Relaxed surfaces of ScTaMn2Ni8 (P-4m2)

Miller indices refer to the conventional cell with roughly a = 4.7 Å, c = 6.7 Å. A slab's termination, or an adsorbate's site, needn't be the most stable one. Unless it was free, the lattice is the bulk crystal's, which may come from another functional.

A (100) slab (4 Mn, 16 Ni, 2 Sc and 2 Ta atoms, net moment 20 μB), relaxed in RPBE with the first 16 atoms held:
24
Lattice="4.8018 0 0 0 6.7859 0 0 0 23.2881" pbc="T T F"
Sc 0 0.039 6.304
Ni 1.22 2.586 6.353
Ni 3.582 2.586 6.353
Mn 2.401 5.029 6.438
Ni 2.401 0.789 7.309
Ni 0 4.307 7.306
Mn 0 1.73 8.601
Ta 2.401 3.393 8.601
Ni 1.227 5.907 8.601
Ni 3.575 5.907 8.601
Ni 2.401 0.879 9.775
Ni 0 4.207 9.786
Sc 0 0 11.002
Ni 1.216 2.579 11.002
Ni 3.586 2.579 11.002
Mn 2.401 5.056 11.002
Ni 2.401 0.816 12.249
Ni 0 4.256 12.22
Ta 2.401 3.428 13.228
Mn 0 1.622 13.417
Ni 1.211 5.895 13.487
Ni 3.591 5.895 13.487
Ni 2.401 1.329 14.529
Ni 0 3.832 14.518

A (100) slab (4 Mn, 16 Ni, 2 Sc and 2 Ta atoms, net moment 19.9 μB), relaxed in RPBE with the first 14 atoms held:
24
Lattice="4.8018 0 0 0 6.7859 0 0 0 23.2881" pbc="T T F"
Ni 2.401 1.318 6.269
Ni 0 3.852 6.27
Ni 1.211 5.905 7.345
Ni 3.591 5.905 7.345
Mn 0 1.628 7.365
Ta 2.401 3.435 7.555
Ni 2.401 0.879 8.559
Ni 0 4.207 8.571
Sc 0 0 9.786
Ni 1.216 2.579 9.786
Ni 3.586 2.579 9.786
Mn 2.401 5.056 9.786
Ni 2.401 0.879 11.013
Ni 0 4.207 11.002
Ta 2.401 3.344 12.094
Ni 1.219 5.922 12.143
Ni 3.583 5.922 12.143
Mn 0 1.729 12.165
Ni 2.401 0.773 13.467
Ni 0 4.323 13.46
Mn 2.401 5.007 14.282
Ni 1.219 2.587 14.385
Ni 3.583 2.587 14.385
Sc 0 0.032 14.463

A (100) slab with N added as an adsorbate (8 Mn, 1 N, 32 Ni, 4 Sc and 4 Ta atoms, net moment 39.9 μB), relaxed in RPBE with the first 28 atoms held:
49
Lattice="4.8018 6.7859 0 -4.8018 6.7859 0 0 0 23.2881" pbc="T T F"
Ni 0 3.852 6.27
Ni -2.401 8.104 6.269
Ni 2.401 8.104 6.269
Ni 0 10.638 6.27
Ni -3.591 5.905 7.345
Ni -1.211 5.905 7.345
Ni 1.211 5.905 7.345
Ni 3.591 5.905 7.345
Mn 0 1.628 7.365
Mn 0 8.414 7.365
Ta -2.401 3.435 7.555
Ta 2.401 3.435 7.555
Ni 0 4.207 8.571
Ni -2.401 7.665 8.559
Ni 2.401 7.665 8.559
Ni 0 10.993 8.571
Sc 0 0 9.786
Ni -1.216 2.579 9.786
Ni 1.216 2.579 9.786
Mn -2.401 5.056 9.786
Mn 2.401 5.056 9.786
Sc 0 6.786 9.786
Ni -1.216 9.365 9.786
Ni 1.216 9.365 9.786
Ni 0 4.207 11.002
Ni -2.401 7.665 11.013
Ni 2.401 7.665 11.013
Ni 0 10.993 11.002
Ni 1.225 5.916 12.12
Ni 3.577 5.916 12.12
Ta -2.401 10.141 12.095
Ta 2.401 10.129 12.092
Mn 0.005 1.683 12.218
Ni -3.593 5.914 12.174
Ni -1.209 5.913 12.173
Mn -0.005 8.469 12.218
Ni 0.048 4.3 13.446
Ni 2.4 7.658 13.38
Ni -0.049 11.086 13.446
Ni -2.4 7.553 13.466
Mn -2.401 5.084 14.285
Ni 1.197 2.509 14.413
Ni -1.222 2.678 14.415
Mn 2.401 4.767 14.431
Ni -1.198 9.295 14.414
Ni 1.221 9.464 14.415
Sc 0.304 6.755 14.619
Sc 4.495 6.755 14.62
N 2.4 6.527 15.034

A (100) slab with N added as an adsorbate (8 Mn, 1 N, 32 Ni, 4 Sc and 4 Ta atoms, net moment 39.4 μB), relaxed in RPBE with the first 32 atoms held:
49
Lattice="4.8018 6.7859 0 -4.8018 6.7859 0 0 0 23.2881" pbc="T T F"
Sc 0 0.039 6.304
Sc 0 6.825 6.304
Ni -1.22 2.586 6.353
Ni 1.22 2.586 6.353
Mn -2.401 5.029 6.438
Mn 2.401 5.029 6.438
Ni -1.22 9.372 6.353
Ni 1.22 9.372 6.353
Ni 0 4.307 7.306
Ni -2.401 7.575 7.309
Ni 2.401 7.575 7.309
Ni 0 11.092 7.306
Mn 0 1.73 8.601
Ta -2.401 3.393 8.601
Ta 2.401 3.393 8.601
Ni -3.575 5.907 8.601
Ni -1.227 5.907 8.601
Ni 1.227 5.907 8.601
Ni 3.575 5.907 8.601
Mn 0 8.515 8.601
Ni 0 4.207 9.786
Ni -2.401 7.665 9.775
Ni 2.401 7.665 9.775
Ni 0 10.993 9.786
Sc 0 0 11.002
Ni -1.216 2.579 11.002
Ni 1.216 2.579 11.002
Mn -2.401 5.056 11.002
Mn 2.401 5.056 11.002
Sc 0 6.786 11.002
Ni -1.216 9.365 11.002
Ni 1.216 9.365 11.002
Ni -0.009 4.272 12.202
Ni -2.386 7.591 12.227
Ni -0.004 11.038 12.211
Ni 2.423 7.605 12.25
Ta -2.403 3.417 13.241
Ta 2.335 3.401 13.301
Mn -0.057 8.405 13.4
Mn -0.058 1.541 13.541
Ni -3.591 5.876 13.458
Ni -1.224 5.886 13.518
Ni 1.189 5.934 13.455
Ni 3.577 5.863 13.497
Ni -0.145 3.89 14.533
Ni 2.283 8.091 14.535
Ni 0.092 10.614 14.51
Ni -2.398 7.849 14.557
N 1.204 2.538 14.679

A (100) slab (8 Mn, 32 Ni, 4 Sc and 4 Ta atoms, net moment 39.9 μB), relaxed in RPBE with the first 32 atoms held:
48
Lattice="4.8018 6.7859 0 -4.8018 6.7859 0 0 0 23.2881" pbc="T T F"
Sc 0 0.039 6.304
Sc 0 6.825 6.304
Ni -1.22 2.586 6.353
Ni 1.22 2.586 6.353
Mn -2.401 5.029 6.438
Mn 2.401 5.029 6.438
Ni -1.22 9.372 6.353
Ni 1.22 9.372 6.353
Ni 0 4.307 7.306
Ni -2.401 7.575 7.309
Ni 2.401 7.575 7.309
Ni 0 11.092 7.306
Mn 0 1.73 8.601
Ta -2.401 3.393 8.601
Ta 2.401 3.393 8.601
Ni -3.575 5.907 8.601
Ni -1.227 5.907 8.601
Ni 1.227 5.907 8.601
Ni 3.575 5.907 8.601
Mn 0 8.515 8.601
Ni 0 4.207 9.786
Ni -2.401 7.665 9.775
Ni 2.401 7.665 9.775
Ni 0 10.993 9.786
Sc 0 0 11.002
Ni -1.216 2.579 11.002
Ni 1.216 2.579 11.002
Mn -2.401 5.056 11.002
Mn 2.401 5.056 11.002
Sc 0 6.786 11.002
Ni -1.216 9.365 11.002
Ni 1.216 9.365 11.002
Ni 0.002 4.255 12.22
Ni -2.401 7.601 12.248
Ni 2.401 7.602 12.249
Ni -0.001 11.042 12.22
Ta -2.401 3.428 13.229
Ta 2.401 3.429 13.227
Mn 0 1.622 13.417
Mn -0.001 8.409 13.416
Ni -3.592 5.895 13.485
Ni -1.212 5.893 13.485
Ni 1.209 5.896 13.488
Ni 3.59 5.894 13.488
Ni -0.005 3.832 14.518
Ni -2.401 8.116 14.528
Ni 2.398 8.113 14.529
Ni 0.003 10.618 14.518
